Relaxed structures: amorphous P0.6Al0.4O2.1 on 4H-SiC

The learned potential PET-MAD made the insulator by melting and quenching. DFT then relaxed each cell, the stacks only partly.

A periodic stack with two interfaces, and hydrogen caps where the channel is cut (Al14C120H24O83P20Si120), relaxed in r2SCAN:
381
Lattice="9.2284 5.328 0 -9.2284 5.328 0 0 0 45.4926" pbc="T T T"
Si -0.016 0.038 0.044
Si -1.551 2.656 0.049
Si -3.076 5.319 0.01
Si 6.112 5.374 0.126
Si -1.546 7.995 0.36
C 3.087 1.808 0.549
C -7.691 4.487 0.546
C 3.059 7.113 0.479
C -1.521 4.442 0.589
C 4.611 4.457 0.637
C -3.088 7.117 0.642
C 0.013 7.143 0.636
C -3.105 1.815 0.653
C -0.016 1.781 0.662
C 1.495 4.448 0.68
C -4.624 4.475 0.668
C 7.678 4.458 0.66
Si 3.074 7.109 2.441
Si -3.091 1.792 2.522
Si 0.003 1.779 2.529
Si 3.082 1.781 2.47
Si -4.619 4.442 2.506
Si -1.532 4.429 2.499
Si 1.527 4.438 2.519
Si 4.606 4.443 2.52
Si -7.681 4.451 2.478
Si 0.013 7.106 2.546
Si 7.691 4.445 2.575
Si -3.088 7.101 2.551
C -1.538 0.888 3.142
C 1.538 0.888 3.142
C -6.152 3.552 3.142
C -3.076 3.552 3.142
C 0 3.552 3.142
C 3.076 3.552 3.142
C 6.152 3.552 3.142
C -4.614 6.216 3.142
C -1.538 6.216 3.142
C 1.538 6.216 3.142
C 4.614 6.216 3.142
C 0 8.88 3.142
Si -1.538 0.888 5.036
Si 1.538 0.888 5.036
Si -6.152 3.552 5.036
Si -3.076 3.552 5.036
Si 0 3.552 5.036
Si 3.076 3.552 5.036
Si 6.152 3.552 5.036
Si -4.614 6.216 5.036
Si -1.538 6.216 5.036
Si 1.538 6.216 5.036
Si 4.614 6.216 5.036
Si 0 8.88 5.036
C -3.076 1.776 5.666
C 0 1.776 5.666
C 3.076 1.776 5.666
C -7.69 4.44 5.666
C -4.614 4.44 5.666
C -1.538 4.44 5.666
C 1.538 4.44 5.666
C 4.614 4.44 5.666
C 7.69 4.44 5.666
C -3.076 7.104 5.666
C 0 7.104 5.666
C 3.076 7.104 5.666
Si -3.076 1.776 7.554
Si 0 1.776 7.554
Si 3.076 1.776 7.554
Si -7.69 4.44 7.554
Si -4.614 4.44 7.554
Si -1.538 4.44 7.554
Si 1.538 4.44 7.554
Si 4.614 4.44 7.554
Si 7.69 4.44 7.554
Si -3.076 7.104 7.554
Si 0 7.104 7.554
Si 3.076 7.104 7.554
C 0 0 8.178
C -4.614 2.664 8.178
C -1.538 2.664 8.178
C 1.538 2.664 8.178
C 4.614 2.664 8.178
C -6.152 5.328 8.178
C -3.076 5.328 8.178
C 0 5.328 8.178
C 3.076 5.328 8.178
C 6.152 5.328 8.178
C -1.538 7.992 8.178
C 1.538 7.992 8.178
Si 0 0 10.071
Si -4.614 2.664 10.071
Si -1.538 2.664 10.071
Si 1.538 2.664 10.071
Si 4.614 2.664 10.071
Si -6.152 5.328 10.071
Si -3.076 5.328 10.071
Si 0 5.328 10.071
Si 3.076 5.328 10.071
Si 6.152 5.328 10.071
Si -1.538 7.992 10.071
Si 1.538 7.992 10.071
C -3.076 1.776 10.702
C 0 1.776 10.702
C 3.076 1.776 10.702
C -7.69 4.44 10.702
C -4.614 4.44 10.702
C -1.538 4.44 10.702
C 1.538 4.44 10.702
C 4.614 4.44 10.702
C 7.69 4.44 10.702
C -3.076 7.104 10.702
C 0 7.104 10.702
C 3.076 7.104 10.702
H -3.076 1.776 11.772
H 0 1.776 11.772
H 3.076 1.776 11.772
H -7.69 4.44 11.772
H -4.614 4.44 11.772
H -1.538 4.44 11.772
H 1.538 4.44 11.772
H 4.614 4.44 11.772
H 7.69 4.44 11.772
H -3.076 7.104 11.772
H 0 7.104 11.772
H 3.076 7.104 11.772
H -3.076 1.776 15.632
H 0 1.776 15.632
H 3.076 1.776 15.632
H -7.69 4.44 15.632
H -4.614 4.44 15.632
H -1.538 4.44 15.632
H 1.538 4.44 15.632
H 4.614 4.44 15.632
H 7.69 4.44 15.632
H -3.076 7.104 15.632
H 0 7.104 15.632
H 3.076 7.104 15.632
C -3.076 1.776 16.702
C 0 1.776 16.702
C 3.076 1.776 16.702
C -7.69 4.44 16.702
C -4.614 4.44 16.702
C -1.538 4.44 16.702
C 1.538 4.44 16.702
C 4.614 4.44 16.702
C 7.69 4.44 16.702
C -3.076 7.104 16.702
C 0 7.104 16.702
C 3.076 7.104 16.702
Si 0 0 17.333
Si -4.614 2.664 17.333
Si -1.538 2.664 17.333
Si 1.538 2.664 17.333
Si 4.614 2.664 17.333
Si -6.152 5.328 17.333
Si -3.076 5.328 17.333
Si 0 5.328 17.333
Si 3.076 5.328 17.333
Si 6.152 5.328 17.333
Si -1.538 7.992 17.333
Si 1.538 7.992 17.333
C 0 0 19.227
C -4.614 2.664 19.227
C -1.538 2.664 19.227
C 1.538 2.664 19.227
C 4.614 2.664 19.227
C -6.152 5.328 19.227
C -3.076 5.328 19.227
C 0 5.328 19.227
C 3.076 5.328 19.227
C 6.152 5.328 19.227
C -1.538 7.992 19.227
C 1.538 7.992 19.227
Si -3.076 1.776 19.85
Si 0 1.776 19.85
Si 3.076 1.776 19.85
Si -7.69 4.44 19.85
Si -4.614 4.44 19.85
Si -1.538 4.44 19.85
Si 1.538 4.44 19.85
Si 4.614 4.44 19.85
Si 7.69 4.44 19.85
Si -3.076 7.104 19.85
Si 0 7.104 19.85
Si 3.076 7.104 19.85
C -3.076 1.776 21.738
C 0 1.776 21.738
C 3.076 1.776 21.738
C -7.69 4.44 21.738
C -4.614 4.44 21.738
C -1.538 4.44 21.738
C 1.538 4.44 21.738
C 4.614 4.44 21.738
C 7.69 4.44 21.738
C -3.076 7.104 21.738
C 0 7.104 21.738
C 3.076 7.104 21.738
Si -1.538 0.888 22.369
Si 1.538 0.888 22.369
Si -6.152 3.552 22.369
Si -3.076 3.552 22.369
Si 0 3.552 22.369
Si 3.076 3.552 22.369
Si 6.152 3.552 22.369
Si -4.614 6.216 22.369
Si -1.538 6.216 22.369
Si 1.538 6.216 22.369
Si 4.614 6.216 22.369
Si 0 8.88 22.369
C -1.538 0.888 24.262
C 1.538 0.888 24.262
C -6.152 3.552 24.262
C -3.076 3.552 24.262
C 0 3.552 24.262
C 3.076 3.552 24.262
C 6.152 3.552 24.262
C -4.614 6.216 24.262
C -1.538 6.216 24.262
C 1.538 6.216 24.262
C 4.614 6.216 24.262
C 0 8.88 24.262
Si -1.537 9.762 24.844
Si 0.002 1.774 24.88
Si -4.607 4.442 24.939
Si -1.53 4.439 24.873
Si 1.53 4.438 24.861
Si 4.618 4.438 24.891
Si -6.148 7.086 24.89
Si -3.084 7.108 24.918
Si -0.007 7.098 24.908
Si 3.082 7.1 24.913
Si 6.149 7.102 24.896
Si 1.538 9.751 24.91
C -1.51 4.42 26.704
C 1.533 4.418 26.711
C -1.534 9.748 26.679
C 0.008 1.746 26.769
C 4.625 4.43 26.803
C -6.153 7.046 26.773
C -3.105 7.125 26.848
C -0.023 7.072 26.805
C 3.102 7.078 26.834
C 6.153 7.083 26.792
C 1.533 9.705 26.821
C -4.59 4.442 26.885
Si 1.542 2.638 27.31
Si 3.055 5.275 27.346
Si 6.198 5.307 27.349
Si -0.011 10.621 27.315
Si -1.528 2.668 27.379
Si 4.554 2.659 27.432
Si -0.002 5.278 27.417
Si -1.541 8.003 27.381
Si -4.58 2.655 27.456
Si -6.184 5.275 27.476
Si -2.967 5.338 27.465
Si 1.526 7.901 27.494
O 1.719 2.7 28.949
O -1.525 2.776 28.954
O 2.85 4.981 29.009
O 6.49 5.201 29.004
O 8.986 5.192 28.963
O -2.511 5.447 28.984
O -1.524 8.348 29.036
O -4.518 2.637 29.126
O 4.203 2.852 29.078
O -6.399 5.151 29.102
O 0.109 5.168 29.069
O 1.54 7.589 29.068
P 7.745 4.483 29.608
P 2.881 3.456 29.709
Al -1.474 4.251 29.917
Al 1.412 6.161 30.103
P -4.288 3.139 30.593
P -6.469 5.151 30.708
O -3.092 3.974 30.816
O -5.617 3.797 31.026
O 2.525 3.614 31.1
O 4.889 4.782 31.084
O -1.37 9.842 31.077
O -0.427 3.531 31.215
O -7.855 4.724 31.169
O 2.792 6.347 31.244
O -5.844 6.34 31.254
O 0.172 6.316 31.342
O 5.091 7.227 31.494
P 4.17 5.891 31.684
Al -0.014 10.062 32.318
O -0.53 1.251 32.422
P -0.521 2.758 32.515
P -0.244 6.71 32.745
O -1.649 5.918 32.894
O -0.38 8.203 32.851
O -1.922 3.286 33.123
O 4.098 5.883 33.275
O 0.542 3.235 33.525
P -2.261 4.71 33.811
O 0.669 6.095 33.84
O -8.368 4.833 33.932
O -3.684 4.867 34.024
O 5.883 4.202 34.096
P 5.199 5.455 34.37
Al 0.41 4.543 34.661
O -1.307 4.684 35.028
O 5.766 6.634 35.044
P 1.043 9.686 35.329
O 2.541 8.944 35.363
O 3.873 5.046 35.549
O 0.053 8.616 35.789
O 1.14 4.121 36.209
O -8.096 5.483 36.337
O -4.36 3.414 36.457
P 3.381 8.675 36.651
P 3.748 5.673 36.905
O 3.048 7.083 36.931
O 7.235 4.607 37.137
Al -0.85 8.584 37.314
O 2.397 2.215 37.359
Al -2.919 3.317 37.465
P 1.765 3.573 37.473
O -2.086 1.767 37.581
O -1.771 4.647 37.587
O 5.046 5.822 37.708
O -1.902 7.155 37.68
O -6.323 4.227 37.763
O 2.913 4.707 37.791
Al -7.319 5.817 37.94
P 6.65 5.716 37.956
P -1.629 5.886 38.457
O 0.303 8.537 38.558
O 0.887 3.671 38.69
O 0.38 0.61 38.976
O -3.636 3.44 39.087
O -0.275 5.933 39.178
O 6.681 5.352 39.418
O -2.698 5.691 39.634
Al 0.75 7.338 39.643
O -6.616 6.042 39.68
O 2.479 6.852 39.743
P -2.883 4.168 40.194
P 1.203 0.759 40.283
O -1.475 3.605 40.327
Al 0.265 3.608 40.339
O 4.697 6.537 40.91
O 0.826 2.077 40.977
Al 5.975 5.337 41.012
P 3.275 7.074 41.056
O -8.269 5.006 41.351
O 0.446 7.589 41.396
O 3.125 8.576 41.422
O -3.596 4.143 41.483
O 5.723 3.699 41.629
O 0.905 4.588 41.647
O 3.354 3.115 41.834
O 7.374 6.085 41.863
O -4.248 6.552 41.938
O 2.615 6.336 42.206
Al 1.513 8.908 42.15
P -4.483 7.986 42.255
Al 0.852 6.209 42.459
Al 2.061 3.759 42.786
Al -4.394 4.771 42.948
P 7.572 6.195 43.338
O -4.475 3.043 43.806
O -5.971 5.253 43.762
O -4.318 8.159 43.833
O 1.287 8.19 43.761
O -1.579 2.318 43.862
O 1.321 2.642 43.886
O 2.943 4.769 43.949
O -3.068 5.386 43.928
O 8.839 5.444 43.865
O 0.102 5.606 43.894
O 6.33 5.473 43.959
Si 4.628 2.711 45.447
Si -4.613 2.756 45.369
Si -6.106 5.351 45.375
Si 1.522 8.056 45.375
Si 1.503 2.686 45.477
Si 3.025 5.262 45.459
Si 0.013 5.362 45.476

A periodic stack with two interfaces, and hydrogen caps where the channel is cut (Al14C120H24O83P20Si120), relaxed in r2SCAN:
381
Lattice="9.2284 5.328 0 -9.2284 5.328 0 0 0 46.6431" pbc="T T T"
Si -1.551 2.643 0.011
Si 1.532 2.668 -0.002
Si -3.03 5.344 0.046
Si 0.008 5.278 0.023
Si -1.527 8.048 0.052
C 3.045 7.106 0.523
C -1.541 4.411 0.65
C 1.558 4.437 0.635
C 4.622 4.415 0.587
C -4.591 4.454 0.635
C 7.685 4.474 0.631
C -6.154 7.101 0.62
C -3.055 7.123 0.625
C -0.014 7.086 0.622
C 1.536 9.76 0.56
C -3.07 1.784 0.692
C -0.013 1.788 0.673
Si -3.072 1.782 2.528
Si -0.005 1.782 2.523
Si 3.077 1.781 2.493
Si -7.689 4.441 2.478
Si -4.609 4.446 2.506
Si -1.542 4.431 2.523
Si 1.546 4.442 2.504
Si 4.616 4.435 2.479
Si 7.686 4.456 2.506
Si -3.075 7.114 2.51
Si 0.001 7.103 2.508
Si 3.065 7.107 2.463
C -1.538 0.888 3.142
C 1.538 0.888 3.142
C -6.152 3.552 3.142
C -3.076 3.552 3.142
C 0 3.552 3.142
C 3.076 3.552 3.142
C 6.152 3.552 3.142
C -4.614 6.216 3.142
C -1.538 6.216 3.142
C 1.538 6.216 3.142
C 4.614 6.216 3.142
C 0 8.88 3.142
Si -1.538 0.888 5.036
Si 1.538 0.888 5.036
Si -6.152 3.552 5.036
Si -3.076 3.552 5.036
Si 0 3.552 5.036
Si 3.076 3.552 5.036
Si 6.152 3.552 5.036
Si -4.614 6.216 5.036
Si -1.538 6.216 5.036
Si 1.538 6.216 5.036
Si 4.614 6.216 5.036
Si 0 8.88 5.036
C -3.076 1.776 5.666
C 0 1.776 5.666
C 3.076 1.776 5.666
C -7.69 4.44 5.666
C -4.614 4.44 5.666
C -1.538 4.44 5.666
C 1.538 4.44 5.666
C 4.614 4.44 5.666
C 7.69 4.44 5.666
C -3.076 7.104 5.666
C 0 7.104 5.666
C 3.076 7.104 5.666
Si -3.076 1.776 7.554
Si 0 1.776 7.554
Si 3.076 1.776 7.554
Si -7.69 4.44 7.554
Si -4.614 4.44 7.554
Si -1.538 4.44 7.554
Si 1.538 4.44 7.554
Si 4.614 4.44 7.554
Si 7.69 4.44 7.554
Si -3.076 7.104 7.554
Si 0 7.104 7.554
Si 3.076 7.104 7.554
C 0 0 8.178
C -4.614 2.664 8.178
C -1.538 2.664 8.178
C 1.538 2.664 8.178
C 4.614 2.664 8.178
C -6.152 5.328 8.178
C -3.076 5.328 8.178
C 0 5.328 8.178
C 3.076 5.328 8.178
C 6.152 5.328 8.178
C -1.538 7.992 8.178
C 1.538 7.992 8.178
Si 0 0 10.071
Si -4.614 2.664 10.071
Si -1.538 2.664 10.071
Si 1.538 2.664 10.071
Si 4.614 2.664 10.071
Si -6.152 5.328 10.071
Si -3.076 5.328 10.071
Si 0 5.328 10.071
Si 3.076 5.328 10.071
Si 6.152 5.328 10.071
Si -1.538 7.992 10.071
Si 1.538 7.992 10.071
C -3.076 1.776 10.702
C 0 1.776 10.702
C 3.076 1.776 10.702
C -7.69 4.44 10.702
C -4.614 4.44 10.702
C -1.538 4.44 10.702
C 1.538 4.44 10.702
C 4.614 4.44 10.702
C 7.69 4.44 10.702
C -3.076 7.104 10.702
C 0 7.104 10.702
C 3.076 7.104 10.702
H -3.076 1.776 11.772
H 0 1.776 11.772
H 3.076 1.776 11.772
H -7.69 4.44 11.772
H -4.614 4.44 11.772
H -1.538 4.44 11.772
H 1.538 4.44 11.772
H 4.614 4.44 11.772
H 7.69 4.44 11.772
H -3.076 7.104 11.772
H 0 7.104 11.772
H 3.076 7.104 11.772
H -3.076 1.776 15.632
H 0 1.776 15.632
H 3.076 1.776 15.632
H -7.69 4.44 15.632
H -4.614 4.44 15.632
H -1.538 4.44 15.632
H 1.538 4.44 15.632
H 4.614 4.44 15.632
H 7.69 4.44 15.632
H -3.076 7.104 15.632
H 0 7.104 15.632
H 3.076 7.104 15.632
C -3.076 1.776 16.702
C 0 1.776 16.702
C 3.076 1.776 16.702
C -7.69 4.44 16.702
C -4.614 4.44 16.702
C -1.538 4.44 16.702
C 1.538 4.44 16.702
C 4.614 4.44 16.702
C 7.69 4.44 16.702
C -3.076 7.104 16.702
C 0 7.104 16.702
C 3.076 7.104 16.702
Si 0 0 17.333
Si -4.614 2.664 17.333
Si -1.538 2.664 17.333
Si 1.538 2.664 17.333
Si 4.614 2.664 17.333
Si -6.152 5.328 17.333
Si -3.076 5.328 17.333
Si 0 5.328 17.333
Si 3.076 5.328 17.333
Si 6.152 5.328 17.333
Si -1.538 7.992 17.333
Si 1.538 7.992 17.333
C 0 0 19.227
C -4.614 2.664 19.227
C -1.538 2.664 19.227
C 1.538 2.664 19.227
C 4.614 2.664 19.227
C -6.152 5.328 19.227
C -3.076 5.328 19.227
C 0 5.328 19.227
C 3.076 5.328 19.227
C 6.152 5.328 19.227
C -1.538 7.992 19.227
C 1.538 7.992 19.227
Si -3.076 1.776 19.85
Si 0 1.776 19.85
Si 3.076 1.776 19.85
Si -7.69 4.44 19.85
Si -4.614 4.44 19.85
Si -1.538 4.44 19.85
Si 1.538 4.44 19.85
Si 4.614 4.44 19.85
Si 7.69 4.44 19.85
Si -3.076 7.104 19.85
Si 0 7.104 19.85
Si 3.076 7.104 19.85
C -3.076 1.776 21.738
C 0 1.776 21.738
C 3.076 1.776 21.738
C -7.69 4.44 21.738
C -4.614 4.44 21.738
C -1.538 4.44 21.738
C 1.538 4.44 21.738
C 4.614 4.44 21.738
C 7.69 4.44 21.738
C -3.076 7.104 21.738
C 0 7.104 21.738
C 3.076 7.104 21.738
Si -1.538 0.888 22.369
Si 1.538 0.888 22.369
Si -6.152 3.552 22.369
Si -3.076 3.552 22.369
Si 0 3.552 22.369
Si 3.076 3.552 22.369
Si 6.152 3.552 22.369
Si -4.614 6.216 22.369
Si -1.538 6.216 22.369
Si 1.538 6.216 22.369
Si 4.614 6.216 22.369
Si 0 8.88 22.369
C -1.538 0.888 24.262
C 1.538 0.888 24.262
C -6.152 3.552 24.262
C -3.076 3.552 24.262
C 0 3.552 24.262
C 3.076 3.552 24.262
C 6.152 3.552 24.262
C -4.614 6.216 24.262
C -1.538 6.216 24.262
C 1.538 6.216 24.262
C 4.614 6.216 24.262
C 0 8.88 24.262
Si -3.066 1.77 24.948
Si -0.003 1.778 24.906
Si 3.084 1.78 24.887
Si -7.693 4.448 24.879
Si -4.607 4.438 24.864
Si -1.545 4.433 24.852
Si 1.542 4.42 24.909
Si 4.604 4.453 24.932
Si -3.08 7.113 24.894
Si -0.002 7.116 24.874
Si 3.076 7.098 24.894
Si -1.542 9.76 24.948
C -4.583 4.42 26.712
C -1.547 4.432 26.687
C -7.699 4.461 26.731
C 0.004 7.116 26.742
C -0.017 1.762 26.787
C 4.566 4.471 26.834
C -6.145 7.09 26.752
C -3.093 7.117 26.767
C 3.062 7.086 26.756
C 1.522 4.37 26.853
C 6.19 7.077 26.88
C -1.551 9.732 26.928
Si -0.025 5.325 27.246
Si -6.105 5.321 27.337
Si -3.074 5.329 27.288
Si -9.215 5.331 27.419
Si 1.538 8.02 27.378
Si 4.629 7.979 27.393
Si 1.549 2.539 27.451
Si -1.504 2.725 27.51
Si 4.602 2.686 27.502
Si 3.004 5.353 27.465
Si -1.547 7.921 27.456
Si 6.106 5.296 27.592
O -6.016 5.199 28.922
O -2.827 5.405 28.939
O -0.23 5.477 28.866
O -4.736 2.737 28.973
O 1.632 8.169 28.97
O 0.081 0.132 29.085
O 1.604 2.085 29.078
O 4.504 2.765 29.074
O -1.291 3.006 29.075
O 2.61 5.514 29.115
O -1.551 7.52 29.147
O 5.965 5.127 29.184
Al -6.126 3.603 29.569
P -1.53 6.004 29.575
P 0.892 1.066 30.063
P 2.269 5.157 30.599
Al -0.678 3.522 30.697
O 1.131 4.203 30.759
Al 5.375 5.049 30.838
O -1.369 5.426 30.934
O 0.021 1.862 30.982
O -7.515 5.473 30.955
O 3.606 4.846 31.223
O 3.163 8.47 31.211
O 5.689 6.73 31.28
O 1.661 6.472 31.385
O -1.831 3.115 31.993
O 6.147 4.108 32.091
P 2.139 7.788 32.075
P -2.991 2.257 32.394
O 1.094 8.765 32.52
O -4.086 3.399 32.742
Al -7.42 5.207 32.777
O -1.469 7.66 32.908
O 2.486 1.661 32.955
P -2.642 8.48 33.205
O 3.031 7.354 33.332
O -5.995 4.505 33.722
O 6.293 6.791 33.674
P -5.219 3.231 33.812
O -3.877 7.748 33.754
P 1.976 1.689 34.385
O -8.203 5.804 34.374
O 7.007 4.166 34.507
O 1.2 3.032 34.71
O -1.229 2.7 34.827
O -4.643 2.809 35.12
Al -2.88 2.217 35.371
O -6.13 7.013 35.42
Al -4.417 7.306 35.352
P -0.087 3.305 35.601
P 6.439 4.434 35.927
O -0.144 4.805 35.866
O -3.568 5.892 35.917
O 5.29 3.492 36.206
O 6.255 5.905 36.169
O -2.803 3.553 36.668
O -0.023 2.751 37.032
O -1.658 9.322 37.004
P -3.166 4.986 37.086
Al -0.483 4.429 37.674
O -1.888 5.553 37.75
P -0.632 8.395 37.793
O -4.325 4.97 38.079
O 1.085 4.908 38.566
O 4.489 5.094 38.642
O -7.157 6.253 38.832
O 4.548 7.657 38.99
O -0.791 8.599 39.262
O -0.82 3.858 39.545
Al -4.683 4.013 39.475
P 4.422 6.244 39.52
P 0.566 4.309 39.858
P -7.206 5.527 40.093
O 2.929 6.291 40.227
O -6.204 4.373 40.255
O 1.425 3.124 40.43
O -3.438 4.311 40.648
O -8.587 5.115 40.605
O 5.505 6.207 40.697
O 0.716 5.362 41.026
O 1.038 7.78 41.082
Al -0.336 9.105 41.122
O 7.103 4.27 41.256
P 1.804 6.518 41.27
O -6.717 6.523 41.384
P 1.74 2.453 41.826
P 6.167 5.307 41.847
P -3.329 4.313 42.157
O 0.455 2.11 42.557
O 2.639 3.371 42.599
O -1.85 4.547 42.565
O 4.943 4.727 42.563
O 2.413 6.213 42.618
O -4.149 5.537 42.671
O 6.928 6.275 42.729
O -3.767 3.001 42.756
O -0.128 9.176 42.963
Al 3.345 4.828 43.309
O -0.593 6.827 43.251
Al -1.368 5.415 43.972
P -0.216 8.101 44.006
Al -3.14 1.862 44.094
Al 0.053 1.774 44.261
Al -4.539 6.095 44.264
O -1.526 2.519 44.943
O 1.09 8.009 44.888
O -0.011 0.207 45.017
O 3.114 5.137 44.967
O -5.916 5.336 44.995
O -2.913 5.481 45.009
O 6.07 5.617 45.026
O -4.547 7.719 44.952
O -1.396 8.234 45.036
O 1.363 2.597 45.052
O -4.389 2.651 45.072
O -0.104 5.106 45.08
Si -0.006 0.049 46.616
Si -4.592 2.677 46.638
Si -6.131 5.334 46.591
Si 3.09 5.298 46.553
Si 6.128 5.384 46.596
Si -4.613 7.972 46.56
Si 1.47 7.994 46.561
